Relaxed structures from a DFT study of Ir(EtCp)(cod) adsorbed on Ir(111) precovered with 0.6 (EtCp) per nm²

They can include metastable forms and reference structures, such as a clean host or a free molecule. Learned potentials proposed many of the starting structures, and made any amorphous part.

A slab (C22H30Ir151), relaxed in rev-vdW-DF2 with the first 100 atoms held:
203
Lattice="13.643 0 0 -6.8215 11.8152 0 0 0 35" pbc="T T F"
Ir 1.364 0.788 6
Ir 4.093 0.788 6
Ir 6.821 0.788 6
Ir 9.55 0.788 6
Ir 12.279 0.788 6
Ir 0 3.151 6
Ir 2.729 3.151 6
Ir 5.457 3.151 6
Ir 8.186 3.151 6
Ir 10.914 3.151 6
Ir -1.364 5.514 6
Ir 1.364 5.514 6
Ir 4.093 5.514 6
Ir 6.822 5.514 6
Ir 9.55 5.514 6
Ir -2.729 7.877 6
Ir 0 7.877 6
Ir 2.729 7.877 6
Ir 5.457 7.877 6
Ir 8.186 7.877 6
Ir -4.093 10.24 6
Ir -1.364 10.24 6
Ir 1.364 10.24 6
Ir 4.093 10.24 6
Ir 6.822 10.24 6
Ir 0 0 8.228
Ir 2.729 0 8.228
Ir 5.457 0 8.228
Ir 8.186 0 8.228
Ir 10.914 0 8.228
Ir -1.364 2.363 8.228
Ir 1.364 2.363 8.228
Ir 4.093 2.363 8.228
Ir 6.822 2.363 8.228
Ir 9.55 2.363 8.228
Ir -2.729 4.726 8.228
Ir 0 4.726 8.228
Ir 2.729 4.726 8.228
Ir 5.457 4.726 8.228
Ir 8.186 4.726 8.228
Ir -4.093 7.089 8.228
Ir -1.364 7.089 8.228
Ir 1.364 7.089 8.228
Ir 4.093 7.089 8.228
Ir 6.821 7.089 8.228
Ir -5.457 9.452 8.228
Ir -2.729 9.452 8.228
Ir 0 9.452 8.228
Ir 2.729 9.452 8.228
Ir 5.457 9.452 8.228
Ir 0 1.575 10.456
Ir 2.729 1.575 10.456
Ir 5.457 1.575 10.456
Ir 8.186 1.575 10.456
Ir 10.914 1.575 10.456
Ir -1.364 3.938 10.456
Ir 1.364 3.938 10.456
Ir 4.093 3.938 10.456
Ir 6.822 3.938 10.456
Ir 9.55 3.938 10.456
Ir -2.729 6.301 10.456
Ir 0 6.301 10.456
Ir 2.729 6.301 10.456
Ir 5.457 6.301 10.456
Ir 8.186 6.301 10.456
Ir -4.093 8.665 10.456
Ir -1.364 8.665 10.456
Ir 1.364 8.665 10.456
Ir 4.093 8.665 10.456
Ir 6.821 8.665 10.456
Ir -5.457 11.027 10.456
Ir -2.729 11.027 10.456
Ir 0 11.027 10.456
Ir 2.729 11.027 10.456
Ir 5.457 11.027 10.456
Ir 1.364 0.788 12.684
Ir 4.093 0.788 12.684
Ir 6.821 0.788 12.684
Ir 9.55 0.788 12.684
Ir 12.279 0.788 12.684
Ir 0 3.151 12.684
Ir 2.729 3.151 12.684
Ir 5.457 3.151 12.684
Ir 8.186 3.151 12.684
Ir 10.914 3.151 12.684
Ir -1.364 5.514 12.684
Ir 1.364 5.514 12.684
Ir 4.093 5.514 12.684
Ir 6.822 5.514 12.684
Ir 9.55 5.514 12.684
Ir -2.729 7.877 12.684
Ir 0 7.877 12.684
Ir 2.729 7.877 12.684
Ir 5.457 7.877 12.684
Ir 8.186 7.877 12.684
Ir -4.093 10.24 12.684
Ir -1.364 10.24 12.684
Ir 1.364 10.24 12.684
Ir 4.093 10.24 12.684
Ir 6.822 10.24 12.684
Ir -1.356 2.357 14.901
Ir 1.373 2.35 14.909
Ir 4.088 2.351 14.913
Ir 6.818 2.36 14.903
Ir 9.553 2.36 14.895
Ir -2.726 4.724 14.894
Ir 0.004 4.721 14.897
Ir 2.732 4.72 14.9
Ir 5.456 4.72 14.9
Ir 8.188 4.724 14.893
Ir -4.092 7.098 14.904
Ir -1.366 7.091 14.9
Ir 1.367 7.086 14.906
Ir 4.094 7.087 14.901
Ir 6.827 7.092 14.895
Ir -5.448 9.469 14.915
Ir -2.732 9.47 14.915
Ir -0.005 9.453 14.895
Ir 2.73 9.451 14.898
Ir 5.468 9.454 14.896
Ir -6.807 11.804 14.922
Ir -4.091 11.809 14.926
Ir -1.384 11.802 14.927
Ir 1.362 11.814 14.902
Ir 4.097 11.814 14.9
Ir -0.036 1.597 17.065
Ir 5.497 1.598 17.069
Ir 8.198 1.581 17.084
Ir 10.906 1.577 17.084
Ir -1.372 3.937 17.082
Ir 1.355 3.945 17.078
Ir 6.831 3.944 17.085
Ir 9.551 3.937 17.084
Ir 4.1 3.953 17.091
Ir -2.729 6.291 17.081
Ir -0.005 6.299 17.086
Ir 2.73 6.303 17.099
Ir 5.468 6.302 17.077
Ir 8.186 6.295 17.084
Ir -4.089 8.619 17.063
Ir -1.345 8.649 17.078
Ir 6.799 8.643 17.079
Ir 1.369 8.664 17.084
Ir 4.092 8.668 17.082
Ir 0.024 11.014 17.081
Ir 2.729 11.027 17.09
Ir 5.432 11.017 17.081
Ir 2.736 1.602 17.157
Ir -5.487 11.019 17.257
Ir -2.693 11.025 17.314
C 2.722 1.003 19.2
C 1.518 0.119 19.264
H 2.638 6.236 19.329
C -3.399 10.537 19.342
C -4.887 10.559 19.312
C 3.904 0.08 19.351
H 3.671 4.056 19.465
H -0.089 5.963 19.503
H -0.198 10.945 19.529
H 0.56 0.477 19.648
H 5.546 1.448 19.564
H -5.481 9.751 19.741
H 2.726 1.897 19.836
H 3.851 8.195 19.798
H -2.858 9.698 19.782
H 0.813 3.479 19.912
H 6.168 4.844 19.994
C 5.105 0.586 20.113
C 3.424 6.107 20.127
C 4.01 4.795 20.226
H -0.915 8.144 20.248
H 5.248 7.259 20.299
C -0.631 11.392 20.447
H -1.532 5.732 20.47
C -0.475 6.051 20.544
C 4.169 7.388 20.484
C 5.41 4.54 20.745
H 5.527 3.451 20.872
C 0.865 3.841 20.941
H 7.015 0.062 20.989
C -0.393 7.508 20.981
H 0.656 7.842 21.028
H 4.707 1.023 21.052
H -1.014 10.567 21.066
C 0.27 5.077 21.398
Ir 2.549 5.05 21.734
C 3.883 7.793 21.939
H 6.103 6.223 21.952
H -0.854 7.672 21.967
H 3.021 8.479 21.957
H 1.868 2.15 22.072
C 1.417 3.139 22.074
C 5.636 5.236 22.096
H 4.734 8.355 22.37
H 6.346 4.651 22.7
C 0.526 5.161 22.797
C 3.535 6.595 22.806
C 4.327 5.395 22.87
C 1.24 3.983 23.214
H 0.249 5.99 23.443
H 2.976 6.857 23.713
H 4.287 4.842 23.815
H 1.556 3.761 24.231

A slab (C22H30Ir151), relaxed in rev-vdW-DF2 with the first 100 atoms held:
203
Lattice="13.643 0 0 -6.8215 11.8152 0 0 0 35" pbc="T T F"
Ir 1.364 0.788 6
Ir 4.093 0.788 6
Ir 6.821 0.788 6
Ir 9.55 0.788 6
Ir 12.279 0.788 6
Ir 0 3.151 6
Ir 2.729 3.151 6
Ir 5.457 3.151 6
Ir 8.186 3.151 6
Ir 10.914 3.151 6
Ir -1.364 5.514 6
Ir 1.364 5.514 6
Ir 4.093 5.514 6
Ir 6.822 5.514 6
Ir 9.55 5.514 6
Ir -2.729 7.877 6
Ir 0 7.877 6
Ir 2.729 7.877 6
Ir 5.457 7.877 6
Ir 8.186 7.877 6
Ir -4.093 10.24 6
Ir -1.364 10.24 6
Ir 1.364 10.24 6
Ir 4.093 10.24 6
Ir 6.822 10.24 6
Ir 0 0 8.228
Ir 2.729 0 8.228
Ir 5.457 0 8.228
Ir 8.186 0 8.228
Ir 10.914 0 8.228
Ir -1.364 2.363 8.228
Ir 1.364 2.363 8.228
Ir 4.093 2.363 8.228
Ir 6.822 2.363 8.228
Ir 9.55 2.363 8.228
Ir -2.729 4.726 8.228
Ir 0 4.726 8.228
Ir 2.729 4.726 8.228
Ir 5.457 4.726 8.228
Ir 8.186 4.726 8.228
Ir -4.093 7.089 8.228
Ir -1.364 7.089 8.228
Ir 1.364 7.089 8.228
Ir 4.093 7.089 8.228
Ir 6.821 7.089 8.228
Ir -5.457 9.452 8.228
Ir -2.729 9.452 8.228
Ir 0 9.452 8.228
Ir 2.729 9.452 8.228
Ir 5.457 9.452 8.228
Ir 0 1.575 10.456
Ir 2.729 1.575 10.456
Ir 5.457 1.575 10.456
Ir 8.186 1.575 10.456
Ir 10.914 1.575 10.456
Ir -1.364 3.938 10.456
Ir 1.364 3.938 10.456
Ir 4.093 3.938 10.456
Ir 6.822 3.938 10.456
Ir 9.55 3.938 10.456
Ir -2.729 6.301 10.456
Ir 0 6.301 10.456
Ir 2.729 6.301 10.456
Ir 5.457 6.301 10.456
Ir 8.186 6.301 10.456
Ir -4.093 8.665 10.456
Ir -1.364 8.665 10.456
Ir 1.364 8.665 10.456
Ir 4.093 8.665 10.456
Ir 6.821 8.665 10.456
Ir -5.457 11.027 10.456
Ir -2.729 11.027 10.456
Ir 0 11.027 10.456
Ir 2.729 11.027 10.456
Ir 5.457 11.027 10.456
Ir 1.364 0.788 12.684
Ir 4.093 0.788 12.684
Ir 6.821 0.788 12.684
Ir 9.55 0.788 12.684
Ir 12.279 0.788 12.684
Ir 0 3.151 12.684
Ir 2.729 3.151 12.684
Ir 5.457 3.151 12.684
Ir 8.186 3.151 12.684
Ir 10.914 3.151 12.684
Ir -1.364 5.514 12.684
Ir 1.364 5.514 12.684
Ir 4.093 5.514 12.684
Ir 6.822 5.514 12.684
Ir 9.55 5.514 12.684
Ir -2.729 7.877 12.684
Ir 0 7.877 12.684
Ir 2.729 7.877 12.684
Ir 5.457 7.877 12.684
Ir 8.186 7.877 12.684
Ir -4.093 10.24 12.684
Ir -1.364 10.24 12.684
Ir 1.364 10.24 12.684
Ir 4.093 10.24 12.684
Ir 6.822 10.24 12.684
Ir 8.185 0.001 14.923
Ir 13.642 -0.001 14.898
Ir 6.839 2.348 14.918
Ir 1.365 2.36 14.891
Ir 4.101 2.358 14.904
Ir 9.537 2.354 14.925
Ir 12.274 2.359 14.902
Ir -2.728 4.723 14.9
Ir 0 4.726 14.894
Ir 2.731 4.729 14.897
Ir 5.46 4.72 14.901
Ir 8.189 4.718 14.898
Ir -4.091 7.089 14.896
Ir -1.362 7.091 14.9
Ir 1.366 7.094 14.912
Ir 4.09 7.09 14.901
Ir 6.825 7.089 14.895
Ir -5.454 9.453 14.9
Ir -2.72 9.454 14.897
Ir 0 9.469 14.923
Ir 2.724 9.462 14.912
Ir 5.455 9.455 14.896
Ir -4.087 11.813 14.9
Ir -1.342 11.806 14.919
Ir 4.082 11.813 14.913
Ir 0.005 1.576 17.085
Ir 2.722 1.575 17.082
Ir 5.423 1.597 17.059
Ir 10.955 1.597 17.067
Ir -1.36 3.941 17.082
Ir 1.36 3.928 17.078
Ir 4.089 3.936 17.086
Ir 6.822 3.964 17.079
Ir 9.556 3.967 17.087
Ir -2.732 6.302 17.088
Ir -0.007 6.29 17.086
Ir 2.73 6.298 17.105
Ir 5.469 6.303 17.076
Ir 8.186 6.306 17.084
Ir -1.386 8.647 17.089
Ir 1.36 8.627 17.07
Ir -4.097 8.662 17.084
Ir 4.109 8.659 17.078
Ir 6.824 8.663 17.083
Ir -5.457 11.027 17.087
Ir -2.754 11.015 17.074
Ir 2.76 11.011 17.146
Ir 5.477 11.023 17.08
Ir 8.19 1.602 17.271
Ir -0.026 11.009 17.294
C 2.281 11.302 19.194
C 8.904 0.966 19.273
C 7.498 1.258 19.324
H 2.615 6.234 19.287
C 0.906 10.727 19.284
C -0.078 11.779 19.366
H 3.638 4.046 19.489
H -0.158 5.987 19.552
H 9.678 1.629 19.663
H 3.832 8.199 19.699
H 0.734 9.726 19.686
H 7.081 2.166 19.764
H 3.065 10.858 19.82
H 4.767 0.65 19.859
H 0.838 3.497 19.898
H 6.149 4.803 19.994
H -1.848 10.713 19.951
C 3.406 6.122 20.088
C 3.987 4.81 20.217
H 5.227 7.289 20.239
C -1.352 11.672 20.171
C 4.146 7.413 20.415
H -1.106 8.096 20.381
H -1.586 5.647 20.507
C -0.547 6.018 20.594
C 5.38 4.551 20.753
H 5.46 3.465 20.934
C 0.882 3.852 20.93
C -0.544 7.461 21.085
H 0.489 7.839 21.157
C 0.25 5.057 21.418
Ir 2.532 5.104 21.717
C -1.064 11.786 21.675
H 2.974 8.536 21.848
H 6.235 0.931 21.922
H 6.079 6.284 21.883
C 3.846 7.86 21.854
H 1.974 2.184 21.999
C 1.477 3.15 22.04
H -0.394 10.979 22.011
C 5.613 5.305 22.073
H -1.015 7.561 22.076
H 4.689 8.446 22.272
H -1.998 11.716 22.251
H 6.328 4.748 22.698
C 0.525 5.123 22.815
C 4.305 5.489 22.844
C 3.506 6.684 22.753
C 1.283 3.962 23.2
H 0.227 5.928 23.483
H 2.95 6.966 23.656
H 4.267 4.96 23.802
H 1.624 3.734 24.207

A slab (C22H30Ir151), relaxed in rev-vdW-DF2 with the first 100 atoms held:
203
Lattice="13.643 0 0 -6.8215 11.8152 0 0 0 35" pbc="T T F"
Ir 1.364 0.788 6
Ir 4.093 0.788 6
Ir 6.821 0.788 6
Ir 9.55 0.788 6
Ir 12.279 0.788 6
Ir 0 3.151 6
Ir 2.729 3.151 6
Ir 5.457 3.151 6
Ir 8.186 3.151 6
Ir 10.914 3.151 6
Ir -1.364 5.514 6
Ir 1.364 5.514 6
Ir 4.093 5.514 6
Ir 6.822 5.514 6
Ir 9.55 5.514 6
Ir -2.729 7.877 6
Ir 0 7.877 6
Ir 2.729 7.877 6
Ir 5.457 7.877 6
Ir 8.186 7.877 6
Ir -4.093 10.24 6
Ir -1.364 10.24 6
Ir 1.364 10.24 6
Ir 4.093 10.24 6
Ir 6.822 10.24 6
Ir 0 0 8.228
Ir 2.729 0 8.228
Ir 5.457 0 8.228
Ir 8.186 0 8.228
Ir 10.914 0 8.228
Ir -1.364 2.363 8.228
Ir 1.364 2.363 8.228
Ir 4.093 2.363 8.228
Ir 6.822 2.363 8.228
Ir 9.55 2.363 8.228
Ir -2.729 4.726 8.228
Ir 0 4.726 8.228
Ir 2.729 4.726 8.228
Ir 5.457 4.726 8.228
Ir 8.186 4.726 8.228
Ir -4.093 7.089 8.228
Ir -1.364 7.089 8.228
Ir 1.364 7.089 8.228
Ir 4.093 7.089 8.228
Ir 6.821 7.089 8.228
Ir -5.457 9.452 8.228
Ir -2.729 9.452 8.228
Ir 0 9.452 8.228
Ir 2.729 9.452 8.228
Ir 5.457 9.452 8.228
Ir 0 1.575 10.456
Ir 2.729 1.575 10.456
Ir 5.457 1.575 10.456
Ir 8.186 1.575 10.456
Ir 10.914 1.575 10.456
Ir -1.364 3.938 10.456
Ir 1.364 3.938 10.456
Ir 4.093 3.938 10.456
Ir 6.822 3.938 10.456
Ir 9.55 3.938 10.456
Ir -2.729 6.301 10.456
Ir 0 6.301 10.456
Ir 2.729 6.301 10.456
Ir 5.457 6.301 10.456
Ir 8.186 6.301 10.456
Ir -4.093 8.665 10.456
Ir -1.364 8.665 10.456
Ir 1.364 8.665 10.456
Ir 4.093 8.665 10.456
Ir 6.821 8.665 10.456
Ir -5.457 11.027 10.456
Ir -2.729 11.027 10.456
Ir 0 11.027 10.456
Ir 2.729 11.027 10.456
Ir 5.457 11.027 10.456
Ir 1.364 0.788 12.684
Ir 4.093 0.788 12.684
Ir 6.821 0.788 12.684
Ir 9.55 0.788 12.684
Ir 12.279 0.788 12.684
Ir 0 3.151 12.684
Ir 2.729 3.151 12.684
Ir 5.457 3.151 12.684
Ir 8.186 3.151 12.684
Ir 10.914 3.151 12.684
Ir -1.364 5.514 12.684
Ir 1.364 5.514 12.684
Ir 4.093 5.514 12.684
Ir 6.822 5.514 12.684
Ir 9.55 5.514 12.684
Ir -2.729 7.877 12.684
Ir 0 7.877 12.684
Ir 2.729 7.877 12.684
Ir 5.457 7.877 12.684
Ir 8.186 7.877 12.684
Ir -4.093 10.24 12.684
Ir -1.364 10.24 12.684
Ir 1.364 10.24 12.684
Ir 4.093 10.24 12.684
Ir 6.822 10.24 12.684
Ir -1.363 2.362 14.896
Ir 1.365 2.362 14.898
Ir 4.093 2.363 14.893
Ir 6.821 2.365 14.899
Ir 9.549 2.364 14.897
Ir 0.001 4.726 14.9
Ir 2.736 4.728 14.896
Ir 5.457 4.739 14.921
Ir 8.181 4.736 14.913
Ir 10.909 4.727 14.896
Ir -1.366 7.09 14.897
Ir 1.367 7.089 14.899
Ir 4.112 7.082 14.912
Ir 6.819 7.089 14.925
Ir 9.538 7.086 14.91
Ir 2.734 9.449 14.904
Ir 5.473 9.438 14.914
Ir 8.166 9.439 14.927
Ir -2.73 9.451 14.899
Ir 0.001 9.467 14.921
Ir -4.095 11.814 14.896
Ir -1.356 11.813 14.907
Ir 1.356 11.811 14.913
Ir 4.095 11.813 14.899
Ir 6.823 11.808 14.893
Ir -0.002 1.583 17.083
Ir 2.725 1.577 17.09
Ir 5.447 1.587 17.079
Ir 8.194 1.595 17.081
Ir 10.918 1.578 17.085
Ir -1.363 3.937 17.081
Ir 1.359 3.936 17.083
Ir 4.069 3.916 17.084
Ir 6.823 3.895 17.067
Ir 9.563 3.928 17.083
Ir -2.716 6.29 17.081
Ir -0.001 6.297 17.088
Ir 2.701 6.285 17.074
Ir -1.369 8.641 17.077
Ir 1.371 8.643 17.08
Ir -4.058 8.678 17.064
Ir 4.063 8.681 17.056
Ir -2.745 11.036 17.064
Ir 2.744 11.027 17.072
Ir -5.456 11.057 17.083
Ir 5.46 11.054 17.076
Ir 8.214 6.295 17.161
Ir 0.002 11.007 17.204
Ir 5.434 6.277 17.252
Ir 6.838 8.696 17.319
H 6.515 0.236 19.133
C 7.667 6.577 19.199
C 6.299 5.979 19.252
C 5.314 7.026 19.302
C 6.04 8.325 19.335
H 2.797 10.87 19.284
C 7.458 8.063 19.353
C -0.115 10.963 19.434
H -5.591 10.895 19.528
H 6.129 4.97 19.628
H -4.183 8.773 19.642
H -2.261 10.238 19.635
H 4.315 6.914 19.726
H 8.437 6.122 19.837
H 5.585 9.214 19.775
H 9.14 0.592 19.983
H 4.963 2.904 20.123
C -1.256 10.267 20.057
C 8.476 8.845 20.151
C 2.373 11.332 20.221
C 1.002 10.773 20.386
H 3.802 0.876 20.494
C -5.5 10.297 20.456
H 7.193 10.395 21.005
H 8.6 8.29 21.105
H -4.708 10.759 21.065
H 4.333 11.504 21.108
C 4.804 2.704 21.197
C -0.802 9.534 21.186
C 4.435 1.238 21.317
C 0.57 9.858 21.393
C 3.355 11.066 21.354
Ir 6.153 0.004 21.487
H 3.953 3.344 21.503
H 6.614 3.874 21.482
H 3.499 9.986 21.517
H 7.985 1.983 21.57
H -1.399 8.858 21.794
C 6.083 3.05 21.982
C 7.022 1.849 22.079
H 1.187 9.488 22.21
H 3.016 11.512 22.302
C 4.368 0.522 22.558
H -3.118 11.466 22.585
H 5.841 3.419 22.991
C 7.014 0.941 23.194
H 7.973 0.472 23.447
H 4.316 2.255 23.842
C 4.598 1.193 23.908
C 6.058 1.041 24.366
H 3.926 0.746 24.656
H 6.158 0.114 24.954
H 6.353 1.868 25.04

A slab (C22H30Ir151), relaxed in rev-vdW-DF2 with the first 100 atoms held:
203
Lattice="13.643 0 0 -6.8215 11.8152 0 0 0 35" pbc="T T F"
Ir 1.364 0.788 6
Ir 4.093 0.788 6
Ir 6.821 0.788 6
Ir 9.55 0.788 6
Ir 12.279 0.788 6
Ir 0 3.151 6
Ir 2.729 3.151 6
Ir 5.457 3.151 6
Ir 8.186 3.151 6
Ir 10.914 3.151 6
Ir -1.364 5.514 6
Ir 1.364 5.514 6
Ir 4.093 5.514 6
Ir 6.822 5.514 6
Ir 9.55 5.514 6
Ir -2.729 7.877 6
Ir 0 7.877 6
Ir 2.729 7.877 6
Ir 5.457 7.877 6
Ir 8.186 7.877 6
Ir -4.093 10.24 6
Ir -1.364 10.24 6
Ir 1.364 10.24 6
Ir 4.093 10.24 6
Ir 6.822 10.24 6
Ir 0 0 8.228
Ir 2.729 0 8.228
Ir 5.457 0 8.228
Ir 8.186 0 8.228
Ir 10.914 0 8.228
Ir -1.364 2.363 8.228
Ir 1.364 2.363 8.228
Ir 4.093 2.363 8.228
Ir 6.822 2.363 8.228
Ir 9.55 2.363 8.228
Ir -2.729 4.726 8.228
Ir 0 4.726 8.228
Ir 2.729 4.726 8.228
Ir 5.457 4.726 8.228
Ir 8.186 4.726 8.228
Ir -4.093 7.089 8.228
Ir -1.364 7.089 8.228
Ir 1.364 7.089 8.228
Ir 4.093 7.089 8.228
Ir 6.821 7.089 8.228
Ir -5.457 9.452 8.228
Ir -2.729 9.452 8.228
Ir 0 9.452 8.228
Ir 2.729 9.452 8.228
Ir 5.457 9.452 8.228
Ir 0 1.575 10.456
Ir 2.729 1.575 10.456
Ir 5.457 1.575 10.456
Ir 8.186 1.575 10.456
Ir 10.914 1.575 10.456
Ir -1.364 3.938 10.456
Ir 1.364 3.938 10.456
Ir 4.093 3.938 10.456
Ir 6.822 3.938 10.456
Ir 9.55 3.938 10.456
Ir -2.729 6.301 10.456
Ir 0 6.301 10.456
Ir 2.729 6.301 10.456
Ir 5.457 6.301 10.456
Ir 8.186 6.301 10.456
Ir -4.093 8.665 10.456
Ir -1.364 8.665 10.456
Ir 1.364 8.665 10.456
Ir 4.093 8.665 10.456
Ir 6.821 8.665 10.456
Ir -5.457 11.027 10.456
Ir -2.729 11.027 10.456
Ir 0 11.027 10.456
Ir 2.729 11.027 10.456
Ir 5.457 11.027 10.456
Ir 1.364 0.788 12.684
Ir 4.093 0.788 12.684
Ir 6.821 0.788 12.684
Ir 9.55 0.788 12.684
Ir 12.279 0.788 12.684
Ir 0 3.151 12.684
Ir 2.729 3.151 12.684
Ir 5.457 3.151 12.684
Ir 8.186 3.151 12.684
Ir 10.914 3.151 12.684
Ir -1.364 5.514 12.684
Ir 1.364 5.514 12.684
Ir 4.093 5.514 12.684
Ir 6.822 5.514 12.684
Ir 9.55 5.514 12.684
Ir -2.729 7.877 12.684
Ir 0 7.877 12.684
Ir 2.729 7.877 12.684
Ir 5.457 7.877 12.684
Ir 8.186 7.877 12.684
Ir -4.093 10.24 12.684
Ir -1.364 10.24 12.684
Ir 1.364 10.24 12.684
Ir 4.093 10.24 12.684
Ir 6.822 10.24 12.684
Ir -1.361 2.36 14.895
Ir 1.368 2.358 14.899
Ir 4.096 2.354 14.899
Ir 6.822 2.357 14.895
Ir 9.551 2.36 14.895
Ir -2.727 4.733 14.906
Ir -0.001 4.728 14.9
Ir 2.731 4.722 14.903
Ir 5.459 4.724 14.9
Ir 8.191 4.729 14.898
Ir -4.085 7.108 14.913
Ir -1.368 7.111 14.919
Ir 1.359 7.092 14.892
Ir 4.098 7.087 14.904
Ir 6.829 7.089 14.904
Ir -5.44 9.44 14.925
Ir -2.728 9.448 14.924
Ir -0.016 9.441 14.923
Ir 2.727 9.452 14.899
Ir 5.463 9.451 14.9
Ir -6.814 11.81 14.903
Ir -4.084 11.804 14.912
Ir -1.368 11.801 14.908
Ir 1.36 11.81 14.903
Ir 4.096 11.812 14.898
Ir -0.003 1.578 17.087
Ir 2.722 1.588 17.083
Ir 5.467 1.59 17.082
Ir 8.191 1.577 17.086
Ir 10.916 1.576 17.084
Ir -1.363 3.931 17.083
Ir 1.359 3.937 17.089
Ir 4.089 3.93 17.088
Ir 6.835 3.929 17.074
Ir 9.551 3.929 17.085
Ir -2.731 6.255 17.062
Ir 0.022 6.285 17.072
Ir 2.727 6.299 17.077
Ir 5.454 6.299 17.1
Ir 8.169 6.283 17.08
Ir 1.386 8.655 17.082
Ir 4.09 8.669 17.088
Ir 6.798 8.66 17.085
Ir -5.495 11.049 17.066
Ir 0.04 11.048 17.07
Ir 2.738 11.031 17.085
Ir 5.449 11.031 17.085
Ir -2.728 11.062 17.142
Ir -4.118 8.654 17.274
Ir -1.334 8.654 17.295
C -2.741 10.508 19.192
H 5.242 6.257 19.266
C -3.466 8.231 19.329
C -3.921 9.592 19.275
C -1.553 9.609 19.284
H 4.099 4.115 19.369
C -1.968 8.231 19.37
H 2.48 7.276 19.739
H -4.883 9.929 19.664
H -0.6 9.965 19.683
H 7.496 6.468 19.833
H -4.034 7.413 19.776
H -2.749 11.411 19.815
H -1.562 6.179 19.868
H -0.154 7.245 19.938
H 6.219 2.583 20.003
H 3.732 9.32 19.98
C 4.883 4.291 20.147
C 5.573 5.548 20.081
C -1.229 7.187 20.17
H 1.488 4.848 20.328
H 7.584 4.799 20.37
C 7.022 5.736 20.513
C 5.485 3.02 20.709
C 2.438 6.844 20.741
H 4.669 2.283 20.803
H 5.16 8.663 20.805
C 4.291 9.327 20.93
C 1.893 5.551 21.055
H 4.652 10.355 21.082
Ir 4.118 5.608 21.612
C -1.446 7.385 21.677
H -2.51 7.299 21.947
C 2.89 7.47 21.95
H 7.185 3.497 21.997
C 7.091 6.231 21.967
H 7.112 7.334 21.974
H -1.092 8.377 22
C 6.11 3.278 22.093
C 3.42 8.865 22.099
H -0.888 6.625 22.244
H 2.565 9.558 22.212
C 2.014 5.345 22.456
H 8.027 5.898 22.456
H 6.042 2.365 22.704
C 5.408 4.426 22.821
C 5.879 5.791 22.77
H 1.7 4.462 23.006
C 2.666 6.508 23.006
H 3.987 8.928 23.043
H 4.898 4.132 23.745
H 5.705 6.398 23.668
H 2.887 6.672 24.06
